Relaxed surfaces of Pd5YSe (P4/mmm)

Miller indices refer to the conventional cell with roughly a = 4.1 Å, c = 7.0 Å. A slab's termination, or an adsorbate's site, needn't be the most stable one. Unless it was free, the lattice is the bulk crystal's, which may come from another functional.

A (001) slab (20 Pd, 4 Se and 4 Y atoms), relaxed in r2SCAN:
28
Lattice="5.8264 0 0 0 5.8264 0 0 0 29.5722" pbc="T T F"
Se 0 0 7.988
Pd 1.516 1.516 9.19
Pd 4.311 1.516 9.19
Pd 1.516 4.311 9.19
Pd 4.311 4.311 9.19
Pd 0 0 11.238
Y 2.913 0 11.17
Y 0 2.913 11.17
Pd 2.913 2.913 11.223
Pd 1.427 1.427 13.273
Pd 4.399 1.427 13.273
Pd 1.427 4.399 13.273
Pd 4.399 4.399 13.273
Se 2.913 2.913 14.631
Se 0 0 14.941
Pd 1.486 1.486 16.299
Pd 4.34 1.486 16.299
Pd 1.486 4.34 16.299
Pd 4.34 4.34 16.299
Pd 0 0 18.35
Pd 2.913 2.913 18.334
Y 2.913 0 18.403
Y 0 2.913 18.403
Pd 1.398 1.398 20.382
Pd 4.429 1.398 20.382
Pd 1.398 4.429 20.382
Pd 4.429 4.429 20.382
Se 2.913 2.913 21.584

A (001) slab with H added as an adsorbate (1 H, 40 Pd, 8 Se and 8 Y atoms), relaxed in r2SCAN with the first 30 atoms held:
57
Lattice="5.8264 5.8264 0 -5.8264 5.8264 0 0 0 29.5722" pbc="T T F"
Se 0 0 6.738
Se 0 5.826 6.738
Pd -1.516 1.516 7.94
Pd 1.516 1.516 7.94
Pd -4.311 4.311 7.94
Pd -1.516 4.311 7.94
Pd 1.516 4.311 7.94
Pd 4.311 4.311 7.94
Pd -1.516 7.342 7.94
Pd 1.516 7.342 7.94
Y 0 2.913 9.92
Y -2.913 5.826 9.92
Y 2.913 5.826 9.92
Y 0 8.74 9.92
Pd 0 0 9.988
Pd -2.913 2.913 9.973
Pd 2.913 2.913 9.973
Pd 0 5.826 9.988
Pd -1.427 1.427 12.023
Pd 1.427 1.427 12.023
Pd -4.399 4.399 12.023
Pd -1.427 4.399 12.023
Pd 1.427 4.399 12.023
Pd 4.399 4.399 12.023
Pd -1.427 7.254 12.023
Pd 1.427 7.254 12.023
Se -2.913 2.913 13.381
Se 2.913 2.913 13.381
Se 0 0 13.691
Se 0 5.826 13.691
Pd -1.487 1.487 15.046
Pd 1.487 1.487 15.046
Pd -4.34 4.34 15.046
Pd 4.34 4.34 15.046
Pd -1.484 4.343 15.06
Pd 1.484 4.343 15.06
Pd -1.484 7.31 15.06
Pd 1.484 7.31 15.06
Pd 0 0 17.102
Pd -2.913 2.913 17.075
Y 0 2.89 17.141
Pd 2.913 2.913 17.075
Y -2.937 5.826 17.141
Pd 0 5.826 17.095
Y 2.937 5.826 17.141
Y 0 8.763 17.141
Pd -1.408 1.408 19.129
Pd 1.408 1.408 19.129
Pd -4.419 4.419 19.129
Pd -1.413 4.413 19.134
Pd 1.413 4.413 19.134
Pd 4.419 4.419 19.129
H 0 5.826 19.06
Pd -1.413 7.239 19.134
Pd 1.413 7.239 19.134
Se -2.913 2.913 20.378
Se 2.913 2.913 20.378

A (001) slab with H added as an adsorbate (1 H, 40 Pd, 8 Se and 8 Y atoms), relaxed in r2SCAN with the first 30 atoms held:
57
Lattice="5.8264 5.8264 0 -5.8264 5.8264 0 0 0 29.5722" pbc="T T F"
Se 0 0 6.738
Se 0 5.826 6.738
Pd -1.516 1.516 7.94
Pd 1.516 1.516 7.94
Pd -4.311 4.311 7.94
Pd -1.516 4.311 7.94
Pd 1.516 4.311 7.94
Pd 4.311 4.311 7.94
Pd -1.516 7.342 7.94
Pd 1.516 7.342 7.94
Y 0 2.913 9.92
Y -2.913 5.826 9.92
Y 2.913 5.826 9.92
Y 0 8.74 9.92
Pd 0 0 9.988
Pd -2.913 2.913 9.973
Pd 2.913 2.913 9.973
Pd 0 5.826 9.988
Pd -1.427 1.427 12.023
Pd 1.427 1.427 12.023
Pd -4.399 4.399 12.023
Pd -1.427 4.399 12.023
Pd 1.427 4.399 12.023
Pd 4.399 4.399 12.023
Pd -1.427 7.254 12.023
Pd 1.427 7.254 12.023
Se -2.913 2.913 13.381
Se 2.913 2.913 13.381
Se 0 0 13.691
Se 0 5.826 13.691
Pd -4.324 4.351 15.044
Pd 4.324 4.351 15.044
Pd -1.502 7.302 15.044
Pd 1.503 7.302 15.044
Pd -1.474 1.489 15.065
Pd 1.475 1.489 15.065
Pd -1.474 4.337 15.065
Pd 1.475 4.338 15.065
Pd -2.903 2.913 17.081
Pd 2.904 2.913 17.081
Pd 0 5.845 17.123
Y 0 8.74 17.077
Pd 0 11.634 17.123
Y 0.001 2.913 17.183
Y -2.913 5.827 17.151
Y 2.914 5.826 17.151
Pd -1.41 4.471 19.14
Pd 1.411 4.471 19.14
Pd -4.416 7.181 19.14
Pd 4.416 7.181 19.14
Pd -1.401 7.3 19.173
Pd 1.402 7.3 19.172
Pd -1.401 10.179 19.173
Pd 1.402 10.18 19.172
H -0.007 8.74 19.382
Se -2.809 2.913 20.395
Se 2.808 2.913 20.395

A (001) slab with CO added as an adsorbate (1 C, 1 O, 40 Pd, 8 Se and 8 Y atoms), relaxed in r2SCAN with the first 30 atoms held:
58
Lattice="5.8264 5.8264 0 -5.8264 5.8264 0 0 0 29.5722" pbc="T T F"
Se 0 0 6.738
Se 0 5.826 6.738
Pd -1.516 1.516 7.94
Pd 1.516 1.516 7.94
Pd -4.311 4.311 7.94
Pd -1.516 4.311 7.94
Pd 1.516 4.311 7.94
Pd 4.311 4.311 7.94
Pd -1.516 7.342 7.94
Pd 1.516 7.342 7.94
Y 0 2.913 9.92
Y -2.913 5.826 9.92
Y 2.913 5.826 9.92
Y 0 8.74 9.92
Pd 0 0 9.988
Pd -2.913 2.913 9.973
Pd 2.913 2.913 9.973
Pd 0 5.826 9.988
Pd -1.427 1.427 12.023
Pd 1.427 1.427 12.023
Pd -4.399 4.399 12.023
Pd -1.427 4.399 12.023
Pd 1.427 4.399 12.023
Pd 4.399 4.399 12.023
Pd -1.427 7.254 12.023
Pd 1.427 7.254 12.023
Se -2.913 2.913 13.381
Se 2.913 2.913 13.381
Se 0 0 13.691
Se 0 5.826 13.691
Pd -1.487 1.488 15.062
Pd 1.487 1.487 15.062
Pd -4.339 4.339 15.062
Pd -1.486 4.34 15.054
Pd 1.486 4.34 15.054
Pd 4.339 4.339 15.062
Pd -1.486 7.313 15.054
Pd 1.486 7.313 15.054
Pd 0 0 17.055
Pd -2.913 2.913 17.094
Y 0 2.937 17.136
Pd 2.913 2.913 17.094
Y -2.889 5.827 17.136
Pd 0 5.827 17.118
Y 2.89 5.827 17.136
Y 0 8.716 17.136
Pd -1.427 4.399 19.124
Pd 1.428 4.399 19.123
Pd -1.427 7.254 19.123
Pd 1.428 7.254 19.123
Pd -1.389 1.39 19.171
Pd 1.39 1.39 19.171
Pd -4.436 4.437 19.171
Pd 4.437 4.437 19.17
C 0 0 20.137
Se -2.913 2.914 20.419
Se 2.913 2.913 20.419
O 0 0 21.322
